Relaxed structures from a DFT study of the fcc Cu(111) / Ti-terminated Mn5Si3-type Ti5Si3(10-10) junction

They can include metastable forms and reference structures, such as a clean host or a free molecule. Learned potentials proposed many of the starting structures, and made any amorphous part.

The stack (Cu98Si30Ti54), relaxed in r2SCAN under constraints:
182
Lattice="8.8944 0 0 -0.1748 12.6417 0 0 0 34" pbc="T T F"
Cu 1.577 0.094 6.5
Cu 6.024 0.094 6.5
Cu 3.783 1.358 6.5
Cu 8.23 1.358 6.5
Cu 1.542 2.622 6.5
Cu 5.989 2.622 6.5
Cu 3.748 3.886 6.5
Cu 8.195 3.886 6.5
Cu 1.507 5.151 6.5
Cu 5.954 5.151 6.5
Cu 3.713 6.415 6.5
Cu 8.16 6.415 6.5
Cu 1.472 7.679 6.5
Cu 5.919 7.679 6.5
Cu 3.678 8.943 6.5
Cu 8.125 8.943 6.5
Cu 1.437 10.207 6.5
Cu 5.884 10.207 6.5
Cu 3.643 11.471 6.5
Cu 8.09 11.471 6.5
Cu 3.04 0.075 8.553
Cu 7.488 0.075 8.553
Cu 0.799 1.339 8.553
Cu 5.247 1.339 8.553
Cu 3.005 2.603 8.553
Cu 7.453 2.603 8.553
Cu 0.764 3.868 8.553
Cu 5.212 3.868 8.553
Cu 2.971 5.132 8.553
Cu 7.418 5.132 8.553
Cu 0.729 6.396 8.553
Cu 5.177 6.396 8.553
Cu 2.936 7.66 8.553
Cu 7.383 7.66 8.553
Cu 0.694 8.924 8.553
Cu 5.142 8.924 8.553
Cu 2.901 10.188 8.553
Cu 7.348 10.188 8.553
Cu 0.66 11.453 8.553
Cu 5.107 11.453 8.553
Cu 4.551 0.045 10.582
Cu 0.051 0.056 10.598
Cu 6.737 1.286 10.608
Cu 2.293 1.396 10.596
Cu 4.506 2.597 10.581
Cu 6.69 3.836 10.593
Cu 2.175 3.881 10.605
Cu -0.02 5.113 10.578
Cu 4.393 5.123 10.572
Cu 2.181 6.413 10.63
Cu 6.622 6.361 10.58
Cu -0.061 7.648 10.566
Cu 4.381 7.637 10.643
Cu 2.169 8.913 10.582
Cu 6.568 8.888 10.579
Cu -0.065 10.19 10.563
Cu 4.374 10.151 10.631
Cu 2.155 11.502 10.557
Cu 0.024 2.585 10.654
Cu 6.587 11.399 10.66
Cu 8.026 8.951 12.512
Cu 1.487 10.268 12.513
Cu 1.533 0.215 12.562
Cu 3.873 1.257 12.585
Cu 6.024 2.485 12.629
Cu 3.596 3.785 12.564
Cu 5.776 5.018 12.564
Cu 8.086 6.345 12.581
Cu 3.631 11.408 12.626
Cu 8.205 1.278 12.704
Cu 8.131 3.904 12.696
Cu 1.395 5.214 12.665
Cu 3.64 6.327 12.74
Cu 5.873 7.527 12.664
Cu 1.292 7.744 12.673
Cu 3.558 8.852 12.739
Cu 8.124 11.375 12.727
Cu 5.841 12.612 12.731
Cu 1.409 2.671 12.844
Cu 5.824 10.054 12.767
Cu 4.974 3.533 14.495
Cu 7.664 7.711 14.492
Cu 0.425 9.655 14.464
Cu 2.045 11.808 14.491
Cu 2.925 1.76 14.624
Cu 6.929 5.286 14.576
Cu 7.56 2.638 14.686
Cu 2.386 4.325 14.673
Cu 2.418 7.149 14.704
Cu 4.908 8.381 14.728
Cu 4.908 11.276 14.718
Cu 7.322 12.512 14.712
Cu 0.69 1.119 14.948
Cu 0.327 5.806 14.957
Cu 5.416 1.207 15.111
Cu 7.001 9.959 15.141
Cu 4.479 5.807 15.18
Cu 2.801 9.657 15.153
Ti 0.525 8.17 16.518
Ti 0.334 11.393 16.466
Ti 3.396 12.422 16.543
Ti 3.545 3.048 16.635
Ti 6.419 3.947 16.628
Ti 6.376 7.182 16.577
Ti 0.536 3.482 16.734
Ti 7.912 1.365 16.991
Ti 2.04 5.61 16.981
Ti 3.481 7.724 16.989
Ti 4.887 9.806 17.002
Ti 6.289 11.889 16.979
Si 1.614 1.185 17.301
Si 8.335 5.765 17.33
Si 7.448 9.57 17.431
Si 2.321 10.044 17.425
Si 5.393 1.563 17.477
Si 4.559 5.411 17.509
Si 7.593 3.266 18.788
Si 2.368 3.714 18.791
Si 1.583 7.48 18.793
Si 5.328 7.922 18.825
Si 4.442 11.691 18.813
Si 8.194 12.119 18.775
Ti 7.909 7.673 19.135
Ti 1.864 11.939 19.125
Ti 3.491 1.386 19.183
Ti 4.981 3.481 19.184
Ti 6.461 5.585 19.198
Ti 0.441 9.803 19.164
Ti 6.504 0.861 19.745
Ti 0.553 1.864 19.695
Ti 0.511 5.1 19.713
Ti 3.419 9.293 19.729
Ti 6.35 10.321 19.731
Ti 3.449 6.11 19.762
Si 2.14 0.753 21.329
Si 4.888 1.995 21.335
Ti 2.701 3.492 21.336
Ti 7.254 3.473 21.335
Si 5.065 4.968 21.339
Si 7.813 6.216 21.335
Ti 1.256 7.695 21.336
Ti 5.627 7.702 21.35
Si 7.966 9.18 21.323
Si 1.809 10.436 21.322
Ti 4.151 11.909 21.345
Ti 8.518 11.919 21.329
Ti 6.485 0.866 22.967
Ti 0.562 1.89 22.967
Ti 0.497 5.08 22.967
Ti 3.468 6.104 22.967
Ti 3.404 9.294 22.967
Ti 6.375 10.318 22.967
Ti 3.523 1.378 23.483
Ti 4.977 3.485 23.489
Ti 6.43 5.592 23.483
Ti 7.883 7.699 23.489
Ti 0.442 9.806 23.483
Ti 1.895 11.913 23.489
Si 7.533 3.257 23.874
Si 2.421 3.713 23.874
Si 1.545 7.471 23.874
Si 5.327 7.927 23.874
Si 4.451 11.685 23.874
Si 8.234 12.141 23.874
Si 1.632 1.15 25.278
Si 5.415 1.606 25.278
Si 4.539 5.364 25.278
Si 8.321 5.82 25.278
Si 7.445 9.578 25.278
Si 2.333 10.034 25.278
Ti 7.971 1.378 25.662
Ti 0.529 3.485 25.669
Ti 1.983 5.592 25.662
Ti 3.436 7.699 25.669
Ti 4.889 9.806 25.662
Ti 6.342 11.913 25.669
Ti 3.491 2.973 26.185
Ti 6.462 3.997 26.185
Ti 6.398 7.187 26.185
Ti 0.474 8.211 26.185
Ti 0.41 11.401 26.185
Ti 3.381 12.425 26.185

The stack (Cu101Si30Ti54), relaxed in r2SCAN under constraints:
185
Lattice="8.8944 0 0 -0.1748 12.6417 0 0 0 34" pbc="T T F"
Cu 1.577 0.094 6.5
Cu 6.024 0.094 6.5
Cu 3.783 1.358 6.5
Cu 8.23 1.358 6.5
Cu 1.542 2.622 6.5
Cu 5.989 2.622 6.5
Cu 3.748 3.886 6.5
Cu 8.195 3.886 6.5
Cu 1.507 5.151 6.5
Cu 5.954 5.151 6.5
Cu 3.713 6.415 6.5
Cu 8.16 6.415 6.5
Cu 1.472 7.679 6.5
Cu 5.919 7.679 6.5
Cu 3.678 8.943 6.5
Cu 8.125 8.943 6.5
Cu 1.437 10.207 6.5
Cu 5.884 10.207 6.5
Cu 3.643 11.471 6.5
Cu 8.09 11.471 6.5
Cu 3.04 0.075 8.553
Cu 7.488 0.075 8.553
Cu 0.799 1.339 8.553
Cu 5.247 1.339 8.553
Cu 3.005 2.603 8.553
Cu 7.453 2.603 8.553
Cu 0.764 3.868 8.553
Cu 5.212 3.868 8.553
Cu 2.971 5.132 8.553
Cu 7.418 5.132 8.553
Cu 0.729 6.396 8.553
Cu 5.177 6.396 8.553
Cu 2.936 7.66 8.553
Cu 7.383 7.66 8.553
Cu 0.694 8.924 8.553
Cu 5.142 8.924 8.553
Cu 2.901 10.188 8.553
Cu 7.348 10.188 8.553
Cu 0.66 11.453 8.553
Cu 5.107 11.453 8.553
Cu 0.049 0.068 10.578
Cu 4.469 0.075 10.586
Cu 2.262 1.341 10.579
Cu 6.71 1.324 10.599
Cu 0 2.589 10.604
Cu 4.464 2.603 10.598
Cu 2.25 3.909 10.562
Cu 6.695 3.852 10.593
Cu 0.017 5.09 10.642
Cu 4.458 5.162 10.581
Cu 2.182 6.395 10.648
Cu 6.679 6.408 10.575
Cu -0.009 7.632 10.609
Cu 4.387 7.673 10.605
Cu 6.628 8.931 10.579
Cu -0.057 10.172 10.593
Cu 4.351 10.178 10.616
Cu 2.121 11.412 10.577
Cu 6.55 11.452 10.577
Cu 2.169 8.9 10.669
Cu 1.517 2.721 12.517
Cu 1.364 12.634 12.548
Cu 5.876 0.065 12.602
Cu 5.936 2.556 12.625
Cu 3.727 3.938 12.587
Cu 5.984 5.151 12.562
Cu 5.855 7.688 12.583
Cu 8.134 8.858 12.599
Cu 5.823 10.158 12.613
Cu 8.012 11.404 12.578
Cu 3.684 1.343 12.686
Cu 8.193 1.276 12.704
Cu 8.175 6.313 12.651
Cu 3.622 6.409 12.664
Cu 1.382 10.122 12.743
Cu 3.536 11.435 12.651
Cu 8.121 3.829 12.757
Cu 1.49 5.137 12.837
Cu 1.431 7.653 12.828
Cu 3.659 8.923 12.796
Cu 1.215 1.429 14.384
Cu 5.266 3.947 14.513
Cu 5.145 6.373 14.511
Cu 7.312 7.542 14.51
Cu 3.141 2.786 14.645
Cu 7.297 9.976 14.563
Cu 4.97 11.262 14.628
Cu 0.52 11.48 14.629
Cu 6.961 12.425 14.61
Cu 5.177 1.352 14.833
Cu 7.319 2.49 14.769
Cu 2.817 10.217 14.844
Cu 3.124 0.071 14.868
Cu 0.623 3.793 14.856
Cu 0.617 6.385 14.893
Cu 2.961 7.648 14.875
Cu 2.878 5.132 15.339
Cu 5.204 8.835 15.295
Cu 0.675 8.964 15.284
Cu 7.289 5.112 15.36
Cu 8.688 0.747 15.914
Ti 1.856 2.37 16.865
Ti 4.889 3.344 16.873
Ti 4.762 6.577 16.906
Ti 7.787 7.567 16.901
Ti 7.704 10.849 16.867
Ti 1.69 11.777 16.929
Ti 6.382 0.77 17.229
Ti 1.825 7.064 17.21
Ti 3.249 9.164 17.228
Ti 4.71 11.28 17.155
Ti 7.842 2.898 17.256
Ti 0.41 4.968 17.257
Si 3.808 0.954 17.624
Si 2.945 4.744 17.72
Si 6.737 5.193 17.724
Si 5.823 8.98 17.681
Si 0.709 9.387 17.712
Si -0.003 0.58 18.04
Si 5.965 2.627 19.109
Si 0.793 3.046 19.124
Si -0.031 6.831 19.114
Si 3.688 7.31 19.109
Si 2.886 11.037 19.098
Si 6.623 11.555 19.091
Ti 1.978 0.733 19.543
Ti 3.389 2.849 19.457
Ti 4.83 4.967 19.486
Ti 6.274 7.081 19.467
Ti 7.718 9.178 19.483
Ti 0.31 11.248 19.523
Ti 4.88 0.244 20.015
Ti 7.811 4.457 20.041
Ti 1.863 5.47 20.037
Ti 1.801 8.667 20.036
Ti 4.771 9.681 20.026
Ti 7.798 1.295 20.171
Si 3.462 4.342 21.645
Si 6.203 5.584 21.646
Ti 4.017 7.08 21.649
Si 6.37 8.559 21.648
Ti 6.918 11.286 21.649
Si 0.567 0.119 21.668
Si 3.315 1.375 21.658
Ti 1.127 2.865 21.663
Ti 5.639 2.859 21.658
Ti 8.551 7.052 21.654
Si 0.204 9.776 21.659
Ti 2.578 11.261 21.653
Ti 4.892 0.232 23.288
Ti 7.863 1.256 23.288
Ti 7.799 4.446 23.288
Ti 1.875 5.469 23.288
Ti 1.811 8.66 23.288
Ti 4.781 9.683 23.288
Ti 1.93 0.744 23.803
Ti 3.383 2.851 23.81
Ti 4.837 4.958 23.803
Ti 6.29 7.065 23.81
Ti 7.743 9.172 23.803
Ti 0.302 11.279 23.81
Si 5.939 2.623 24.194
Si 0.828 3.079 24.194
Si -0.048 6.836 24.194
Si 3.734 7.293 24.194
Si 2.858 11.05 24.194
Si 6.641 11.507 24.194
Si 0.039 0.516 25.599
Si 3.821 0.972 25.599
Si 2.946 4.729 25.599
Si 6.728 5.186 25.599
Si 5.852 8.943 25.599
Si 0.74 9.4 25.599
Ti 6.377 0.744 25.983
Ti 7.831 2.851 25.99
Ti 0.39 4.958 25.983
Ti 1.843 7.065 25.99
Ti 3.296 9.172 25.983
Ti 4.749 11.279 25.99
Ti 1.898 2.339 26.505
Ti 4.869 3.363 26.505
Ti 4.805 6.553 26.505
Ti 7.775 7.576 26.505
Ti 7.711 10.767 26.505
Ti 1.788 11.79 26.505

The stack (Cu100Si30Ti54, net moment 14 μB), relaxed in r2SCAN under constraints:
184
Lattice="8.8944 0 0 -0.1748 12.6417 0 0 0 34" pbc="T T F"
Cu 1.577 0.094 6.5
Cu 6.024 0.094 6.5
Cu 3.783 1.358 6.5
Cu 8.23 1.358 6.5
Cu 1.542 2.622 6.5
Cu 5.989 2.622 6.5
Cu 3.748 3.886 6.5
Cu 8.195 3.886 6.5
Cu 1.507 5.151 6.5
Cu 5.954 5.151 6.5
Cu 3.713 6.415 6.5
Cu 8.16 6.415 6.5
Cu 1.472 7.679 6.5
Cu 5.919 7.679 6.5
Cu 3.678 8.943 6.5
Cu 8.125 8.943 6.5
Cu 1.437 10.207 6.5
Cu 5.884 10.207 6.5
Cu 3.643 11.471 6.5
Cu 8.09 11.471 6.5
Cu 3.04 0.075 8.553
Cu 7.488 0.075 8.553
Cu 0.799 1.339 8.553
Cu 5.247 1.339 8.553
Cu 3.005 2.603 8.553
Cu 7.453 2.603 8.553
Cu 0.764 3.868 8.553
Cu 5.212 3.868 8.553
Cu 2.971 5.132 8.553
Cu 7.418 5.132 8.553
Cu 0.729 6.396 8.553
Cu 5.177 6.396 8.553
Cu 2.936 7.66 8.553
Cu 7.383 7.66 8.553
Cu 0.694 8.924 8.553
Cu 5.142 8.924 8.553
Cu 2.901 10.188 8.553
Cu 7.348 10.188 8.553
Cu 0.66 11.453 8.553
Cu 5.107 11.453 8.553
Cu 0.034 0.068 10.6
Cu 4.521 0.06 10.574
Cu 2.265 1.346 10.575
Cu 6.727 1.304 10.619
Cu 0.002 2.584 10.638
Cu 4.494 2.612 10.562
Cu 6.71 3.838 10.591
Cu 2.206 3.866 10.594
Cu -0.007 5.108 10.647
Cu 4.456 5.141 10.561
Cu 2.172 6.383 10.605
Cu 6.673 6.397 10.586
Cu -0.049 7.654 10.628
Cu 4.391 7.662 10.583
Cu 2.161 8.914 10.594
Cu 6.625 8.928 10.601
Cu -0.082 10.181 10.612
Cu 4.374 10.174 10.592
Cu 2.112 11.448 10.568
Cu 6.561 11.44 10.616
Cu 3.79 1.344 12.541
Cu 3.694 3.898 12.541
Cu 1.486 0.084 12.564
Cu 5.986 2.524 12.621
Cu 1.442 2.567 12.648
Cu 5.985 5.088 12.555
Cu 3.637 6.363 12.591
Cu 5.863 7.652 12.586
Cu 1.401 10.164 12.634
Cu 3.563 11.429 12.582
Cu 5.938 0.05 12.71
Cu 1.49 5.099 12.748
Cu 8.152 6.334 12.71
Cu 1.425 7.655 12.674
Cu 3.63 8.928 12.652
Cu 8.086 8.915 12.705
Cu 5.826 10.154 12.687
Cu 7.993 11.415 12.671
Cu 8.187 1.283 12.798
Cu 8.153 3.839 12.794
Cu 2.955 0.167 14.464
Cu 3.006 2.619 14.456
Cu 5.17 3.809 14.455
Cu 5.146 6.247 14.476
Cu 2.982 7.608 14.641
Cu 7.273 7.571 14.616
Cu 0.638 11.489 14.571
Cu 4.896 11.386 14.675
Cu 7.325 2.548 14.823
Cu 0.805 3.816 14.816
Cu 0.787 6.427 14.791
Cu 5.066 8.816 14.78
Cu 0.684 8.969 14.796
Cu 2.809 10.185 14.805
Cu 7.134 12.58 14.803
Cu 7.194 10.058 14.871
Cu 3.06 5.081 15.244
Cu 7.454 5.129 15.235
Cu 0.675 1.26 15.253
Cu 5.073 1.3 15.251
Ti 2.59 2.696 16.826
Ti 5.59 3.688 16.827
Ti 5.485 6.908 16.788
Ti 8.486 7.821 16.802
Ti 8.434 11.209 16.8
Ti 2.529 12.13 16.784
Ti 8.536 3.195 17.127
Ti 2.504 7.388 17.085
Ti 4.015 9.528 17.14
Ti 5.523 11.645 17.092
Ti 7.12 1.125 17.153
Ti 1.06 5.263 17.153
Si 6.574 9.308 17.474
Si 1.454 9.725 17.473
Si 0.769 0.897 17.641
Si 4.558 1.295 17.629
Si 3.622 5.089 17.622
Si 7.413 5.493 17.634
Si 6.681 2.967 19.022
Si 1.505 3.427 19.02
Si 0.677 7.159 19.011
Si 4.38 7.635 18.985
Si 3.639 11.407 18.985
Si 7.346 11.878 19.011
Ti 6.977 7.429 19.334
Ti 8.457 9.517 19.343
Ti 1.043 11.603 19.334
Ti 2.653 1.086 19.387
Ti 4.093 3.196 19.372
Ti 5.531 5.308 19.384
Ti 5.629 0.582 19.946
Ti 8.57 1.604 19.944
Ti 8.511 4.791 19.94
Ti 2.563 5.809 19.943
Ti 2.513 9.026 19.884
Ti 5.507 10.011 19.881
Si 1.276 0.456 21.53
Si 4.013 1.703 21.537
Ti 1.831 3.199 21.54
Ti 6.356 3.193 21.541
Si 4.175 4.69 21.537
Si 6.912 5.935 21.529
Ti 0.369 7.404 21.534
Ti 4.725 7.431 21.524
Si 7.085 8.901 21.52
Si 0.93 10.132 21.521
Ti 3.289 11.603 21.524
Ti 7.646 11.629 21.535
Ti 5.603 0.577 23.163
Ti 8.573 1.6 23.163
Ti 8.509 4.791 23.163
Ti 2.586 5.814 23.163
Ti 2.521 9.004 23.163
Ti 5.492 10.028 23.163
Ti 2.641 1.088 23.679
Ti 4.094 3.195 23.685
Ti 5.547 5.302 23.679
Ti 7.001 7.409 23.685
Ti 8.454 9.516 23.679
Ti 1.013 11.623 23.685
Si 6.65 2.967 24.07
Si 1.538 3.424 24.07
Si 0.662 7.181 24.07
Si 4.445 7.637 24.07
Si 3.569 11.395 24.07
Si 7.351 11.851 24.07
Si 0.75 0.86 25.474
Si 4.532 1.317 25.474
Si 3.656 5.074 25.474
Si 7.439 5.531 25.474
Si 6.563 9.288 25.474
Si 1.451 9.744 25.474
Ti 7.088 1.088 25.858
Ti 8.541 3.195 25.865
Ti 1.1 5.302 25.858
Ti 2.554 7.409 25.865
Ti 4.007 9.516 25.858
Ti 5.46 11.623 25.865
Ti 2.609 2.684 26.381
Ti 5.58 3.707 26.381
Ti 5.515 6.897 26.381
Ti 8.486 7.921 26.381
Ti 8.422 11.111 26.381
Ti 2.498 12.135 26.381

The stack (Cu100Si30Ti54, net moment 14 μB), relaxed in r2SCAN under constraints:
184
Lattice="8.8944 0 0 -0.1748 12.6417 0 0 0 34" pbc="T T F"
Cu 1.577 0.094 6.5
Cu 6.024 0.094 6.5
Cu 3.783 1.358 6.5
Cu 8.23 1.358 6.5
Cu 1.542 2.622 6.5
Cu 5.989 2.622 6.5
Cu 3.748 3.886 6.5
Cu 8.195 3.886 6.5
Cu 1.507 5.151 6.5
Cu 5.954 5.151 6.5
Cu 3.713 6.415 6.5
Cu 8.16 6.415 6.5
Cu 1.472 7.679 6.5
Cu 5.919 7.679 6.5
Cu 3.678 8.943 6.5
Cu 8.125 8.943 6.5
Cu 1.437 10.207 6.5
Cu 5.884 10.207 6.5
Cu 3.643 11.471 6.5
Cu 8.09 11.471 6.5
Cu 3.04 0.075 8.553
Cu 7.488 0.075 8.553
Cu 0.799 1.339 8.553
Cu 5.247 1.339 8.553
Cu 3.005 2.603 8.553
Cu 7.453 2.603 8.553
Cu 0.764 3.868 8.553
Cu 5.212 3.868 8.553
Cu 2.971 5.132 8.553
Cu 7.418 5.132 8.553
Cu 0.729 6.396 8.553
Cu 5.177 6.396 8.553
Cu 2.936 7.66 8.553
Cu 7.383 7.66 8.553
Cu 0.694 8.924 8.553
Cu 5.142 8.924 8.553
Cu 2.901 10.188 8.553
Cu 7.348 10.188 8.553
Cu 0.66 11.453 8.553
Cu 5.107 11.453 8.553
Cu 0.066 0.048 10.595
Cu 4.493 0.081 10.619
Cu 2.249 1.328 10.634
Cu 6.712 1.338 10.577
Cu 0.048 2.579 10.561
Cu 4.434 2.601 10.586
Cu 2.236 3.843 10.64
Cu 6.669 3.875 10.571
Cu 0.014 5.12 10.575
Cu 4.41 5.121 10.64
Cu 2.224 6.379 10.585
Cu 6.623 6.398 10.562
Cu -0.028 7.644 10.564
Cu 4.407 7.645 10.639
Cu 2.183 8.927 10.596
Cu 6.604 8.915 10.605
Cu -0.072 10.18 10.574
Cu 4.371 10.199 10.611
Cu 2.137 11.446 10.606
Cu 6.583 11.431 10.582
Cu 8.157 3.788 12.537
Cu 8.066 6.342 12.547
Cu 5.992 0.024 12.589
Cu 8.219 1.314 12.592
Cu 5.862 2.596 12.551
Cu 5.87 5.164 12.623
Cu 1.471 7.61 12.573
Cu 8.118 8.887 12.585
Cu 1.382 10.166 12.646
Cu 1.522 0.027 12.692
Cu 3.686 1.36 12.703
Cu 1.516 5.124 12.651
Cu 5.908 7.629 12.701
Cu 3.675 8.917 12.674
Cu 5.848 10.169 12.678
Cu 3.574 11.422 12.706
Cu 8.041 11.391 12.656
Cu 1.462 2.589 12.757
Cu 3.696 3.849 12.792
Cu 3.662 6.401 12.799
Cu 6.708 1.436 14.47
Cu 6.685 3.866 14.455
Cu -0.046 5.049 14.465
Cu 0.008 7.505 14.484
Cu 4.578 0.127 14.608
Cu 2.145 8.844 14.593
Cu 8.852 0.065 14.665
Cu 6.769 8.929 14.66
Cu 2.175 1.257 14.802
Cu 2.171 3.875 14.825
Cu 4.544 5.142 14.824
Cu 4.549 7.748 14.803
Cu -0.046 10.127 14.788
Cu 4.464 10.271 14.833
Cu 2.078 11.358 14.848
Cu 6.589 11.498 14.809
Cu 4.414 2.564 15.247
Cu 2.303 6.428 15.248
Cu 6.787 6.379 15.238
Cu 8.803 2.598 15.257
Ti 6.428 0.809 16.79
Ti 6.318 4.019 16.829
Ti 0.421 5.009 16.827
Ti 0.314 8.229 16.786
Ti 3.302 9.14 16.802
Ti 3.25 12.533 16.806
Ti 0.516 0.324 17.093
Ti 3.367 4.515 17.128
Ti 6.215 8.708 17.087
Ti 7.733 10.837 17.143
Ti 1.951 2.445 17.152
Ti 4.785 6.581 17.155
Si 1.397 10.631 17.472
Si 5.169 11.049 17.463
Si 4.494 2.219 17.64
Si 8.284 2.618 17.632
Si 7.349 6.414 17.619
Si 2.242 6.813 17.638
Si 7.532 0.08 18.988
Si 2.342 0.552 19.014
Si 1.507 4.283 19.022
Si 5.225 4.742 19.022
Si 4.392 8.473 19.011
Si 8.097 8.948 18.985
Ti 4.936 0.281 19.334
Ti 1.8 8.75 19.333
Ti 3.284 10.835 19.341
Ti 6.377 2.404 19.388
Ti 7.814 4.517 19.372
Ti 0.36 6.626 19.385
Ti 0.454 1.9 19.948
Ti 3.397 2.921 19.944
Ti 3.337 6.108 19.942
Ti 6.282 7.126 19.943
Ti 6.229 10.344 19.879
Ti 0.331 11.327 19.883
Ti 2.648 0.306 21.536
Ti 7.185 0.28 21.525
Si 4.998 1.775 21.53
Si 7.736 3.023 21.538
Ti 1.184 4.513 21.541
Ti 5.553 4.518 21.541
Si 7.897 6.009 21.537
Si 1.739 7.255 21.529
Ti 4.091 8.723 21.535
Ti 8.446 8.75 21.524
Si 1.912 10.221 21.52
Si 4.652 11.45 21.52
Ti 0.431 1.896 23.163
Ti 3.402 2.92 23.163
Ti 3.337 6.11 23.163
Ti 6.308 7.134 23.163
Ti 6.244 10.324 23.163
Ti 0.32 11.348 23.163
Ti 4.91 0.301 23.686
Ti 6.363 2.408 23.679
Ti 7.817 4.515 23.686
Ti 0.376 6.622 23.679
Ti 1.829 8.729 23.686
Ti 3.282 10.836 23.679
Si 7.466 0.073 24.07
Si 2.354 0.53 24.07
Si 1.478 4.287 24.07
Si 5.261 4.743 24.07
Si 4.385 8.501 24.07
Si 8.167 8.957 24.07
Si 4.472 2.18 25.475
Si 8.255 2.636 25.475
Si 7.379 6.394 25.475
Si 2.267 6.85 25.475
Si 1.391 10.608 25.475
Si 5.173 11.064 25.475
Ti 0.463 0.301 25.865
Ti 1.916 2.408 25.859
Ti 3.37 4.515 25.865
Ti 4.823 6.622 25.859
Ti 6.276 8.729 25.865
Ti 7.729 10.836 25.859
Ti 6.396 0.813 26.381
Ti 6.331 4.003 26.381
Ti 0.408 5.027 26.381
Ti 0.344 8.217 26.381
Ti 3.314 9.241 26.381
Ti 3.25 12.431 26.381

One of the parted halves (Cu100), relaxed in r2SCAN with the first 40 atoms held:
100
Lattice="8.8944 0 0 -0.1748 12.6417 0 0 0 34" pbc="T T F"
Cu 1.577 0.094 6.5
Cu 6.024 0.094 6.5
Cu 3.783 1.358 6.5
Cu 8.23 1.358 6.5
Cu 1.542 2.622 6.5
Cu 5.989 2.622 6.5
Cu 3.748 3.886 6.5
Cu 8.195 3.886 6.5
Cu 1.507 5.151 6.5
Cu 5.954 5.151 6.5
Cu 3.713 6.415 6.5
Cu 8.16 6.415 6.5
Cu 1.472 7.679 6.5
Cu 5.919 7.679 6.5
Cu 3.678 8.943 6.5
Cu 8.125 8.943 6.5
Cu 1.437 10.207 6.5
Cu 5.884 10.207 6.5
Cu 3.643 11.471 6.5
Cu 8.09 11.471 6.5
Cu 3.04 0.075 8.553
Cu 7.488 0.075 8.553
Cu 0.799 1.339 8.553
Cu 5.247 1.339 8.553
Cu 3.005 2.603 8.553
Cu 7.453 2.603 8.553
Cu 0.764 3.868 8.553
Cu 5.212 3.868 8.553
Cu 2.971 5.132 8.553
Cu 7.418 5.132 8.553
Cu 0.729 6.396 8.553
Cu 5.177 6.396 8.553
Cu 2.936 7.66 8.553
Cu 7.383 7.66 8.553
Cu 0.694 8.924 8.553
Cu 5.142 8.924 8.553
Cu 2.901 10.188 8.553
Cu 7.348 10.188 8.553
Cu 0.66 11.453 8.553
Cu 5.107 11.453 8.553
Cu 0.059 0.057 10.601
Cu 4.506 0.057 10.601
Cu 2.265 1.321 10.601
Cu 6.712 1.321 10.601
Cu 0.024 2.585 10.601
Cu 4.471 2.585 10.601
Cu 2.231 3.849 10.601
Cu 6.678 3.849 10.601
Cu -0.011 5.113 10.601
Cu 4.436 5.113 10.601
Cu 2.195 6.377 10.601
Cu 6.642 6.377 10.601
Cu -0.046 7.641 10.601
Cu 4.401 7.642 10.601
Cu 2.16 8.906 10.601
Cu 6.607 8.906 10.601
Cu -0.081 10.17 10.601
Cu 4.366 10.17 10.601
Cu 2.125 11.434 10.601
Cu 6.572 11.434 10.601
Cu 1.525 0.038 12.649
Cu 5.973 0.038 12.65
Cu 8.179 1.302 12.65
Cu 5.938 2.567 12.65
Cu 5.903 5.095 12.65
Cu 8.108 6.359 12.65
Cu 1.42 7.623 12.649
Cu 3.626 8.887 12.65
Cu 8.073 8.887 12.649
Cu 1.386 10.151 12.65
Cu 5.833 10.152 12.65
Cu 8.039 11.415 12.649
Cu 3.732 1.303 12.651
Cu 1.49 2.566 12.651
Cu 3.697 3.831 12.651
Cu 8.144 3.831 12.65
Cu 1.455 5.094 12.65
Cu 3.661 6.359 12.65
Cu 5.867 7.623 12.65
Cu 3.592 11.416 12.65
Cu 2.987 0.016 14.679
Cu 7.434 0.017 14.679
Cu 0.745 1.28 14.679
Cu 5.193 1.28 14.679
Cu 2.951 2.544 14.68
Cu 7.399 2.545 14.679
Cu 0.711 3.808 14.681
Cu 5.158 3.808 14.679
Cu 2.917 5.073 14.681
Cu 7.364 5.073 14.679
Cu 0.676 6.337 14.679
Cu 5.123 6.337 14.68
Cu 2.881 7.601 14.678
Cu 7.329 7.601 14.679
Cu 0.64 8.865 14.679
Cu 5.087 8.865 14.68
Cu 2.847 10.129 14.68
Cu 7.294 10.129 14.679
Cu 0.606 11.394 14.678
Cu 5.053 11.393 14.679
